Relaxed structures from a DFT study of these cases:
- an O vacancy near the interface of amorphous Al2O3 on amorphous InGaZn4O7
- an O vacancy with 2 N in place of 2 O beside it near the interface of amorphous Al2O3 on amorphous InGaZn4O7

They can include metastable forms and reference structures, such as a clean host or a free molecule. Learned potentials proposed many of the starting structures, and made any amorphous part.

A periodic cell (Al52Ga11In11N2O152Zn44, charge +3, net moment 1 μB), relaxed in r2SCAN:
272
Lattice="11 0 0 0 11 0 0 0 25.5228" pbc="T T T"
O 2.207 0.31 0.029
Al 3.647 1.343 0.055
Zn 3.586 4.378 0.052
Zn 0.579 1.314 0.209
O 5.541 3.892 0.176
O 8.582 7.741 0.186
Al 10.718 4.558 0.369
Zn 2.287 6.957 0.385
Zn 10.542 7.885 0.426
Zn 5.117 8.636 0.398
Ga 6.671 0.497 0.517
O 7.027 9.726 0.598
In 7.582 5.813 0.666
O 3.236 8.828 0.805
Zn 8.632 2.324 1.405
O 3.01 5.581 1.452
O 6.039 7.197 1.458
O 3.967 1.879 1.715
O 10.431 1.561 1.833
O 6.89 1.371 2.123
O 7.767 3.996 2.068
O 0.889 7.604 2.097
In 7.763 8.454 2.132
O 10.864 4.465 2.166
In 5.716 3.195 2.265
Zn 4.479 6.508 2.378
Zn 1.363 5.702 2.576
O 8.733 6.62 2.602
Zn 2.38 8.886 2.621
Zn 10.703 10.892 2.758
Ga 3.054 0.955 3.04
O 9.55 9.361 2.981
O 1.674 10.675 3.042
Zn 0.323 2.768 3.18
O 4.881 4.865 3.334
Zn 10.485 7.656 3.501
In 8.941 4.819 3.642
O 3.813 7.897 3.631
O 6.968 9.606 3.678
Zn 6.32 0.61 3.83
O 2.152 2.412 3.831
O 4.398 10.974 3.832
O 5.488 2.474 4.385
Zn 5.269 8.956 4.421
O 1.948 5.485 4.456
In 3.409 3.862 4.63
Ga 8.678 10.014 4.616
O 10.178 3.362 4.73
O 10.299 0.177 4.788
Zn 5.725 5.778 4.832
O 0.95 8.394 4.846
O 9.944 6.332 5.069
Zn 2.626 7.316 5.084
Zn 1.089 10.355 5.076
O 7.548 5.029 5.272
O 7.699 0.455 5.369
O 6.335 7.401 5.599
Zn 4.298 0.556 5.689
In 0.364 4.849 5.74
Zn 9.415 1.588 5.88
Ga 8.121 6.87 5.913
O 8.902 8.666 5.859
In 6.433 3.258 6.133
O 4.635 4.65 6.078
O 2.439 0.237 6.18
O 5.068 9.781 6.188
O 1.804 3.602 6.648
In 10.767 7.987 6.566
Zn 1.499 1.678 6.938
O 3.305 7.764 6.854
Zn 6.654 10.795 6.892
O 5.405 1.455 7.063
O 8.151 2.455 7.135
Zn 5.347 8.19 7.256
O 0.571 6.196 7.431
Zn 2.784 9.627 7.425
O 10.678 1.516 7.534
O 0.799 9.434 7.567
O 8.667 6.849 7.745
Zn 4.644 5.117 7.942
O 6.229 4.051 8.191
Zn 2.329 6.832 8.212
O 6.664 9.527 8.382
Zn 9.674 2.877 8.497
Ga 1.936 3.847 8.501
O 5.553 6.752 8.526
Zn 4.189 1.214 8.561
Zn 0.029 10.874 8.551
Zn 6.898 2.32 8.737
O 2.507 2.117 8.838
Zn 7.265 5.639 8.798
Zn 10.214 5.745 8.885
O 3.807 10.324 8.959
O 3.086 5.138 9.09
In 8.295 8.45 9.151
O 8.766 4.478 9.26
O 0.371 4.026 9.427
O 9.429 10.155 9.544
O 5.621 1.423 9.944
O 2.367 7.701 9.884
O 8.498 2.057 10.036
Zn 5.594 10.215 10.011
O 10.329 7.155 10.228
O 1.093 10.992 10.211
O 7.472 7.033 10.441
Zn 5.481 7.276 10.398
Ga 8.443 0.345 10.663
In 2.775 9.63 10.724
In 2.091 1.718 10.915
Ga 8.347 3.725 10.971
Ga 0.981 7.285 10.964
Zn 3.441 5.139 11.113
O 4.705 8.848 11.236
Zn 10.669 9.927 11.201
O 7.088 10.325 11.23
Ga 5.323 2.499 11.411
O 3.616 3.219 11.414
O 6.561 3.891 11.356
Zn 0.318 4.388 11.376
O 9.51 4.918 11.796
Zn 8.92 6.941 11.816
O 3.308 0.339 11.931
O 1.623 5.782 12.042
O 4.864 6.142 11.961
O 1.089 8.831 11.964
O 9.628 0.333 12.066
O 0.629 2.621 12.14
O 9.26 8.728 12.556
Zn 6.375 5.271 12.774
Ga 10.101 1.807 12.965
O 8.512 2.752 13.045
Zn 4.721 7.878 12.955
Zn 7.622 9.654 12.961
O 5.604 1.602 13.115
Al 4.037 0.696 13.466
O 7.929 6.192 13.62
Zn 10.869 8.904 13.598
Zn 9.231 4.774 13.73
Al 1.657 6.461 13.747
O 2.944 7.67 13.783
O 10.992 7.024 14.026
Zn 1.368 2.628 14.11
O 6.299 8.393 14.088
O 3.168 2.05 14.193
Ga 7.084 2.271 14.155
O 6.301 4.009 14.334
O 10.996 1.267 14.432
O 10.788 3.983 14.404
O 4.165 10.153 14.438
Zn 4.346 3.497 14.491
O 7.178 10.748 14.575
O 1.229 9.755 14.783
Al 2.823 9.002 14.925
Al 7.508 7.319 14.962
Al 5.78 9.828 15.27
N 1.555 5.797 15.498
Al 0.285 0.024 15.581
N 4.156 5.28 15.691
O 7.851 1.883 15.835
Al 10.853 6.862 15.808
O 9.047 7.747 15.855
O 9.667 10.356 15.934
Al 8.103 0.165 16.02
Al 10.799 3.883 16.134
Al 6.077 4.679 16.069
O 1.496 3.15 16.24
O 6.614 6.401 16.151
O 5.001 3.17 16.342
Al 2.59 4.51 16.303
O 3.134 8.239 16.512
O 5.399 0.135 16.624
O 10.133 5.476 16.634
O 6.484 8.9 16.663
O 7.549 4.203 17.005
O 0.316 8.194 16.981
Al 9.694 8.944 17.01
O 0.866 0.532 17.073
Al 5.003 1.729 17.311
O 9.924 2.956 17.27
Al 3.59 6.501 17.472
Al 1.661 1.93 17.581
Al 8.069 2.553 17.561
Al 8.71 5.326 17.682
Al 6.465 7.415 17.754
Al 1.879 8.594 17.814
O 7.789 10.955 17.77
O 3.344 1.496 17.947
O 2.987 4.795 17.953
Al 6.151 10.194 18.02
O 6.356 2.311 18.346
O 5.109 6.397 18.361
O 7.845 6.6 18.529
O 2.475 7.194 18.639
O 9.514 9.4 18.699
O 2.254 9.998 18.783
O 1.177 2.934 18.936
O 5.894 8.734 19.025
O 8.917 1.865 19.078
Al 10.289 3.057 19.148
O 9.241 4.558 19.213
O 5.157 0.132 19.33
Al 9.001 0.116 19.274
Al 3.382 0.273 19.25
Al 2.56 4.184 19.575
Al 5.858 3.104 19.81
O 4.038 3.126 20.091
O 6.533 4.711 20.107
O 1.156 5.287 20.088
Al 5.24 5.914 20.093
O 0.758 8.38 20.11
Al 10.03 8.488 20.1
Al 8.214 5.615 20.233
O 10.727 0.219 20.276
Al 2.041 6.954 20.355
Al 1.225 10.108 20.425
O 9.332 6.996 20.5
O 3.602 5.578 20.62
Al 5.042 8.632 20.591
O 7.792 10.776 20.569
O 2.499 0.37 20.777
Al 6.155 0.342 20.917
O 10.604 2.997 20.965
O 3.312 8.335 20.986
O 5.957 2.065 21.215
O 5.883 7.155 21.182
Al 0.599 4.357 21.453
Al 10.785 1.395 21.693
O 9.576 9.178 21.677
O 5.318 9.971 21.666
Al 4.284 2.629 21.866
O 2.243 3.745 22.022
O 8.413 5.545 22.083
O 1.859 6.626 22.155
Al 9.059 7.289 22.238
Al 8.44 10.458 22.253
O 1.002 10.03 22.359
O 9.263 1.11 22.528
Al 3.323 5.334 22.528
Al 2.393 0.291 22.58
O 3.994 1.13 22.763
O 4.751 4.092 22.811
Al 2.989 8.07 22.77
O 1.116 1.589 22.941
O 6.866 0.299 22.994
O 10.826 4.786 22.994
O 7.651 7.954 23.009
Al 6 7.222 23.103
O 4.238 6.832 23.154
O 10.469 7.478 23.313
O 7.583 3.369 23.412
Al 8.995 4.556 23.381
Al 10.655 9.3 23.395
Al 5.095 10.55 23.406
O 3.288 9.838 23.511
Al 7.925 1.647 23.554
Al 0.854 6.338 23.686
Al 1.681 3.241 23.781
O 9 9.937 23.922
Al 6.07 4.214 24.009
O 2.311 5.069 24.089
O 5.778 8.861 24.114
O 6.559 5.882 24.223
O 1.968 7.852 24.25
Al 7.727 8.887 24.574
O 3.072 2.723 24.744
Al 2.152 9.565 25.038
O 5.075 0.408 25.096
O 0.439 3.143 25.124
O 0.331 9.536 25.106
O 9.104 4.71 25.16
O 8.044 1.464 25.281
O 0.381 6.124 25.454

A periodic cell (Al52Ga11In11N2O152Zn44, charge +3, net moment 1 μB), relaxed in r2SCAN:
272
Lattice="11 0 0 0 11 0 0 0 25.5228" pbc="T T T"
Al 3.609 1.359 0.038
Zn 3.56 4.396 0.052
Zn 0.543 1.331 0.21
O 5.518 3.911 0.158
O 8.54 7.739 0.165
Al 10.674 4.573 0.369
Zn 2.227 6.978 0.391
Zn 10.493 7.893 0.444
Zn 5.076 8.641 0.387
Ga 6.625 0.493 0.514
O 6.974 9.72 0.588
In 7.537 5.803 0.657
O 3.194 8.843 0.786
Zn 8.602 2.308 1.405
O 2.977 5.596 1.438
O 6.001 7.191 1.423
O 3.934 1.891 1.696
O 10.405 1.563 1.828
O 6.856 1.365 2.116
O 7.75 3.982 2.061
O 0.868 7.599 2.089
In 7.728 8.436 2.123
O 10.839 4.467 2.162
In 5.699 3.194 2.254
Zn 4.451 6.517 2.367
Zn 1.345 5.694 2.583
O 8.7 6.601 2.572
Zn 2.361 8.888 2.619
Zn 10.674 10.888 2.749
Ga 3.043 0.958 3.032
O 9.528 9.349 2.953
O 1.655 10.683 3.009
Zn 0.321 2.765 3.174
O 4.882 4.876 3.303
Zn 10.472 7.665 3.506
In 8.944 4.809 3.628
O 3.79 7.901 3.614
O 6.943 9.572 3.659
Zn 6.301 0.601 3.826
O 2.144 2.408 3.84
O 4.382 10.973 3.81
O 5.443 2.496 4.383
O 1.952 5.452 4.447
Zn 5.242 8.965 4.426
In 3.447 3.844 4.616
Ga 8.65 10.004 4.598
O 10.193 3.357 4.726
O 10.293 0.159 4.774
Zn 5.752 5.766 4.801
O 0.95 8.394 4.833
O 9.957 6.323 5.044
Zn 1.089 10.351 5.034
Zn 2.619 7.282 5.069
O 7.665 0.438 5.327
O 7.566 5.008 5.268
O 6.368 7.389 5.559
Zn 4.292 0.553 5.676
In 0.376 4.835 5.742
O 8.927 8.659 5.838
Zn 9.409 1.577 5.851
Ga 8.146 6.865 5.892
In 6.438 3.253 6.143
O 4.649 4.672 6.063
O 2.423 0.223 6.166
O 5.018 9.763 6.205
In 10.789 7.986 6.567
O 1.806 3.579 6.687
O 3.292 7.688 6.828
Zn 1.474 1.675 6.86
Zn 6.637 10.783 6.86
O 5.397 1.46 7.053
O 8.171 2.431 7.121
Zn 5.351 8.125 7.199
O 0.579 6.174 7.429
Zn 2.869 9.588 7.358
O 10.714 1.464 7.565
O 0.871 9.343 7.64
O 8.707 6.851 7.731
Zn 4.676 5.141 7.924
O 6.229 4.026 8.206
Zn 2.324 6.839 8.225
O 6.752 9.628 8.4
Zn 4.193 1.18 8.541
Zn 9.675 2.831 8.453
Ga 1.956 3.822 8.532
O 5.61 6.763 8.533
Zn 0.097 10.822 8.556
Zn 6.912 2.276 8.697
Zn 7.299 5.62 8.733
Zn 10.271 5.726 8.9
O 3.821 10.307 8.935
O 2.589 2.149 8.981
O 3.123 5.116 9.092
In 8.29 8.453 9.109
O 8.814 4.46 9.211
O 0.418 4.019 9.488
O 9.517 10.08 9.6
O 5.651 1.385 9.937
O 2.461 7.628 9.94
Zn 5.659 10.217 10.003
O 8.553 2.018 10.053
O 1.124 10.955 10.249
O 10.424 7.063 10.307
O 7.548 7.027 10.446
Zn 5.559 7.294 10.383
Ga 8.492 0.292 10.646
In 2.826 9.61 10.687
Ga 8.4 3.728 10.889
In 2.083 1.687 10.969
Zn 3.528 5.2 11.032
Ga 1.077 7.218 11.021
O 4.756 8.864 11.203
Zn 10.742 9.885 11.241
O 7.165 10.267 11.265
Ga 5.415 2.446 11.392
O 6.642 3.843 11.38
Zn 0.374 4.367 11.427
O 3.752 3.299 11.673
O 9.542 4.846 11.823
Zn 8.976 6.882 11.796
O 3.34 0.335 11.926
O 4.936 6.154 11.958
O 1.14 8.782 11.993
O 9.611 0.217 12.135
O 1.721 5.736 12.103
O 0.609 2.566 12.181
Zn 6.433 5.254 12.753
O 9.361 8.514 12.816
Zn 4.813 7.934 12.914
Ga 10.073 1.725 12.986
Zn 7.801 9.667 12.991
O 5.6 1.566 13.102
O 8.519 2.72 13.179
Al 4.029 0.677 13.487
Zn 4.098 3.612 13.688
O 7.972 6.075 13.682
Zn 0.061 8.684 13.65
Zn 9.252 4.609 13.75
Al 2.083 6.297 13.81
O 3.078 7.739 13.772
O 6.365 8.405 14.058
O 3.14 1.98 14.25
Ga 6.997 2.29 14.173
Zn 1.348 2.612 14.168
O 6.081 3.985 14.313
O 4.186 10.149 14.446
O 10.93 1.309 14.511
O 10.922 4.088 14.468
O 0.582 6.906 14.517
O 7.184 10.769 14.563
N 3.193 5.086 14.777
O 1.231 9.791 14.786
Al 7.481 7.276 14.914
Al 2.821 9.03 14.927
Al 5.804 9.824 15.23
Al 0.229 0.006 15.586
N 4.082 5.662 15.73
O 7.734 1.917 15.869
Al 10.635 7.005 15.946
O 8.986 7.755 15.877
O 9.594 10.374 15.93
Al 8.046 0.212 16.026
Al 5.932 4.699 16.006
O 6.51 6.418 16.09
Al 10.894 3.916 16.189
O 1.556 3.143 16.294
O 4.754 3.209 16.392
Al 3.149 3.938 16.364
O 2.989 8.292 16.529
O 5.389 0.154 16.603
O 10.249 5.517 16.74
O 6.449 8.912 16.653
O 7.482 4.255 16.923
O 0.751 0.5 17.113
O 0.184 8.28 17.067
Al 9.553 9.036 17.069
Al 4.96 1.711 17.314
O 9.877 3.035 17.25
Al 3.467 6.55 17.403
Al 8.013 2.62 17.542
Al 1.562 1.885 17.618
Al 8.687 5.319 17.657
Al 6.383 7.413 17.71
O 7.749 10.946 17.77
O 3.275 1.496 17.932
O 2.918 4.809 17.854
Al 1.781 8.645 17.852
Al 6.106 10.2 18.008
O 6.298 2.377 18.309
O 5.006 6.424 18.313
O 7.796 6.615 18.455
O 2.353 7.189 18.61
O 9.432 9.444 18.753
O 2.208 10.031 18.814
O 1.109 2.942 18.937
O 8.864 1.895 19.037
O 5.82 8.746 19.003
Al 10.229 3.085 19.155
O 9.153 4.564 19.206
O 5.12 0.179 19.303
Al 8.946 0.155 19.291
Al 3.341 0.299 19.273
Al 2.499 4.226 19.511
Al 5.784 3.139 19.79
O 3.964 3.157 20.043
Al 5.164 5.952 20.047
O 6.461 4.75 20.069
O 1.095 5.29 20.072
O 0.704 8.412 20.11
Al 9.977 8.513 20.117
Al 8.139 5.64 20.217
O 10.675 0.26 20.28
Al 1.986 6.966 20.343
Al 1.17 10.143 20.444
O 9.239 7.033 20.476
O 3.531 5.603 20.578
Al 4.987 8.652 20.578
O 7.738 10.817 20.575
O 2.447 0.411 20.789
Al 6.104 0.381 20.929
O 10.543 3.018 20.965
O 3.257 8.347 20.965
O 5.874 2.103 21.191
O 5.829 7.171 21.152
Al 0.571 4.356 21.45
O 5.252 10.001 21.642
Al 10.733 1.42 21.706
O 9.529 9.204 21.683
Al 4.183 2.667 21.846
O 2.22 3.743 22.016
O 8.377 5.549 22.062
O 1.808 6.633 22.138
Al 9.005 7.294 22.229
Al 8.386 10.477 22.256
O 0.944 10.063 22.363
O 9.211 1.127 22.534
Al 3.277 5.354 22.516
Al 2.34 0.321 22.597
O 3.94 1.161 22.759
O 4.704 4.121 22.782
Al 2.939 8.086 22.756
O 1.062 1.621 22.945
O 6.805 0.328 22.968
O 10.793 4.789 22.985
O 7.599 7.971 22.987
O 4.19 6.85 23.126
Al 5.951 7.235 23.085
O 10.423 7.486 23.289
O 7.537 3.383 23.393
Al 8.957 4.561 23.367
Al 10.599 9.312 23.399
Al 5.041 10.563 23.396
O 3.239 9.85 23.491
Al 7.87 1.664 23.554
Al 0.81 6.352 23.68
Al 1.639 3.269 23.79
O 8.941 9.951 23.922
Al 6.024 4.231 23.984
O 2.267 5.088 24.075
O 5.726 8.875 24.092
O 6.516 5.896 24.193
O 1.923 7.862 24.234
Al 7.676 8.887 24.569
O 3.039 2.75 24.738
Al 2.105 9.573 25.026
O 5.033 0.417 25.081
O 0.404 3.162 25.129
O 9.065 4.716 25.143
O 0.283 9.538 25.104
O 7.991 1.468 25.274
O 0.332 6.139 25.443
O 2.165 0.33 25.502

A periodic cell (Al52Ga11In11N2O152Zn44, charge +3, net moment 1 μB), relaxed in r2SCAN:
272
Lattice="11 0 0 0 11 0 0 0 25.5228" pbc="T T T"
O 2.202 0.316 0.071
Al 3.642 1.347 0.09
Zn 3.592 4.387 0.062
Zn 0.576 1.319 0.246
O 5.548 3.899 0.174
O 8.586 7.748 0.187
Al 10.722 4.563 0.379
Zn 2.27 6.979 0.418
Zn 10.544 7.901 0.427
Zn 5.117 8.647 0.407
Ga 6.667 0.504 0.524
O 7.021 9.731 0.604
In 7.588 5.812 0.661
O 3.237 8.843 0.819
Zn 8.636 2.318 1.427
O 3.009 5.588 1.462
O 6.048 7.196 1.451
O 3.969 1.881 1.746
O 10.432 1.56 1.862
O 6.887 1.376 2.134
O 7.779 4.001 2.076
O 0.9 7.607 2.09
In 7.772 8.454 2.136
O 10.871 4.472 2.173
In 5.724 3.203 2.268
Zn 4.485 6.518 2.374
Zn 1.371 5.704 2.604
O 8.76 6.628 2.606
Zn 2.38 8.898 2.651
Zn 10.727 10.9 2.818
O 9.554 9.369 2.99
Ga 3.051 0.953 3.078
O 1.68 10.673 3.096
Zn 0.335 2.778 3.192
O 4.901 4.879 3.332
Zn 10.49 7.661 3.505
O 3.818 7.892 3.642
In 8.958 4.83 3.654
O 6.964 9.59 3.678
Zn 6.32 0.605 3.837
O 2.155 2.421 3.857
O 4.406 10.976 3.856
O 5.46 2.489 4.404
Zn 5.269 8.959 4.441
O 1.957 5.463 4.48
In 3.444 3.859 4.62
Ga 8.668 10.003 4.626
O 10.191 3.363 4.738
O 10.291 0.168 4.821
Zn 5.713 5.809 4.841
O 0.949 8.361 4.84
O 9.964 6.308 5.095
Zn 2.629 7.302 5.094
Zn 1.052 10.32 5.209
O 7.544 5.056 5.262
O 7.681 0.44 5.369
O 6.325 7.414 5.635
Zn 4.314 0.574 5.712
In 0.379 4.828 5.781
Zn 9.41 1.598 5.872
Ga 8.109 6.865 5.943
O 8.9 8.645 5.853
In 6.435 3.291 6.128
O 4.628 4.676 6.088
O 2.458 0.289 6.218
O 5.066 9.79 6.203
In 10.756 7.932 6.569
O 1.798 3.613 6.755
O 3.303 7.758 6.866
Zn 6.655 10.801 6.909
Zn 1.478 1.703 6.958
O 5.407 1.472 7.113
O 8.145 2.479 7.079
Zn 5.343 8.21 7.287
O 0.765 9.512 7.401
Zn 2.776 9.625 7.429
O 0.577 6.18 7.487
O 10.668 1.544 7.561
O 8.697 6.852 7.766
Zn 4.654 5.115 7.965
O 6.247 4.063 8.186
Zn 2.362 6.786 8.218
O 6.677 9.547 8.405
Zn 9.595 2.878 8.484
O 5.578 6.755 8.536
Zn 10.993 10.861 8.53
Zn 4.122 1.18 8.569
Ga 1.913 3.852 8.61
Zn 6.815 2.285 8.704
Zn 7.28 5.624 8.867
O 3.852 10.28 8.923
O 2.528 2.16 9.016
Zn 10.227 5.712 8.963
O 3.125 5.116 9.162
In 8.311 8.466 9.151
O 8.772 4.468 9.315
O 0.379 4.044 9.565
O 9.455 10.136 9.569
O 8.39 2.022 9.924
O 2.349 7.716 9.853
O 5.533 1.411 9.963
Zn 5.676 10.277 10.048
O 1.177 10.901 10.102
O 10.327 7.095 10.343
Zn 5.511 7.314 10.392
O 7.499 7.07 10.46
In 2.832 9.617 10.69
Ga 8.562 0.404 10.757
In 1.945 1.649 10.993
Ga 8.302 3.589 11.018
Ga 1.007 7.29 10.979
Zn 3.452 5.136 11.171
O 4.766 8.901 11.239
Zn 10.743 9.942 11.214
O 6.508 3.921 11.273
O 7.155 10.441 11.307
Ga 5.351 2.48 11.425
Zn 0.251 4.399 11.518
O 10.037 0.638 11.79
O 3.687 3.277 11.811
O 9.41 4.767 11.917
O 4.876 6.199 11.941
Zn 8.942 7.007 11.881
O 3.257 0.318 11.951
O 1.64 5.79 12.047
O 1.164 8.822 11.997
O 0.772 2.704 12.34
O 9.342 8.909 12.543
Zn 6.392 5.319 12.699
O 8.263 2.312 12.813
Zn 4.746 7.918 12.951
Zn 7.624 9.668 12.995
O 5.494 1.632 13.142
Ga 10.044 1.947 13.111
Al 4.029 0.551 13.49
O 7.923 6.411 13.524
Zn 10.934 8.936 13.611
Al 1.67 6.497 13.711
Zn 8.844 4.695 13.822
O 3 7.634 13.817
Zn 4.129 3.313 13.857
O 10.994 7.027 14.003
O 6.312 8.441 14.085
Zn 1.437 2.261 14.171
O 6.917 4.124 14.216
Ga 6.999 2.197 14.256
O 10.977 1.02 14.376
O 10.288 3.597 14.357
O 4.197 10.024 14.446
O 3.17 1.703 14.458
O 7.157 10.787 14.62
O 1.269 9.645 14.919
Al 7.449 7.33 14.983
Al 2.865 8.918 14.995
N 4.263 4.662 15.223
Al 5.81 9.79 15.294
N 1.634 5.868 15.467
Al 0.279 10.918 15.647
O 8.05 1.85 15.831
O 5.49 2.741 15.752
Al 6.163 4.536 15.811
Al 10.849 6.839 15.778
O 9.017 7.641 15.884
Al 8.156 0.14 16.037
Al 10.687 3.75 16.023
O 9.663 10.245 15.987
O 1.452 3.203 16.092
Al 2.661 4.509 16.121
O 6.449 6.34 16.061
O 10.168 5.389 16.518
O 3.128 8.133 16.595
O 6.589 8.836 16.649
O 5.341 10.987 16.65
O 7.568 4.196 16.962
O 0.26 8.124 17.033
O 0.84 0.597 17.076
Al 5.035 1.68 17.073
Al 9.616 8.839 17.057
O 9.949 2.925 17.313
Al 1.681 1.997 17.479
Al 8.06 2.539 17.532
Al 8.758 5.294 17.628
Al 3.532 6.594 17.625
Al 6.45 7.349 17.711
O 3.387 1.561 17.812
O 3.054 4.843 17.79
O 7.755 10.979 17.78
Al 1.788 8.584 17.878
Al 6.152 10.166 18.047
O 6.259 2.351 18.217
O 5.084 6.402 18.387
O 7.868 6.58 18.442
O 2.389 7.2 18.724
O 9.464 9.41 18.711
O 2.248 10.031 18.737
O 1.23 2.997 18.847
O 5.87 8.7 19.006
O 8.851 1.904 19.102
Al 10.296 3.056 19.128
Al 3.381 0.336 19.174
O 9.295 4.589 19.188
O 5.138 0.111 19.337
Al 8.963 0.144 19.276
Al 2.566 4.227 19.461
Al 5.819 3.101 19.725
O 4.006 3.166 20.021
O 6.544 4.702 20.065
O 1.182 5.28 20.097
Al 5.256 5.91 20.119
O 0.736 8.425 20.094
Al 10.004 8.53 20.115
O 10.7 0.237 20.248
Al 8.232 5.608 20.199
Al 2.022 6.965 20.422
Al 1.215 10.154 20.393
O 9.271 7.045 20.479
O 3.603 5.598 20.609
Al 5.033 8.64 20.59
O 7.763 10.785 20.574
O 2.49 0.418 20.721
Al 6.121 0.359 20.92
O 10.663 2.971 20.923
O 3.3 8.346 21.006
O 5.912 2.088 21.15
O 5.885 7.164 21.19
Al 0.653 4.316 21.451
Al 10.787 1.383 21.694
O 9.569 9.205 21.693
O 5.318 9.968 21.678
Al 4.235 2.668 21.822
O 2.294 3.721 22.047
O 8.447 5.53 22.057
O 1.861 6.624 22.181
Al 9.05 7.282 22.233
O 0.989 10.074 22.324
Al 8.417 10.477 22.256
Al 2.396 0.314 22.545
O 9.259 1.123 22.525
Al 3.336 5.335 22.541
O 3.992 1.15 22.724
O 4.766 4.107 22.79
Al 3.002 8.084 22.795
O 1.117 1.601 22.941
O 6.849 0.335 22.988
O 10.854 4.755 22.982
O 7.655 7.949 23.02
Al 6.002 7.23 23.11
O 4.242 6.837 23.161
O 10.478 7.48 23.287
O 7.59 3.375 23.407
Al 9.013 4.548 23.371
Al 10.645 9.316 23.376
Al 5.087 10.572 23.408
O 3.273 9.864 23.513
Al 7.928 1.657 23.566
Al 0.858 6.337 23.698
Al 1.69 3.239 23.803
O 8.982 9.954 23.923
Al 6.074 4.215 24.001
O 2.317 5.07 24.099
O 5.776 8.873 24.116
O 6.566 5.882 24.215
O 1.975 7.861 24.264
Al 7.724 8.893 24.581
O 3.083 2.722 24.761
Al 2.149 9.581 25.05
O 5.068 0.422 25.099
O 0.448 3.144 25.145
O 0.326 9.547 25.082
O 9.114 4.715 25.151
O 8.04 1.473 25.292
O 0.374 6.132 25.453
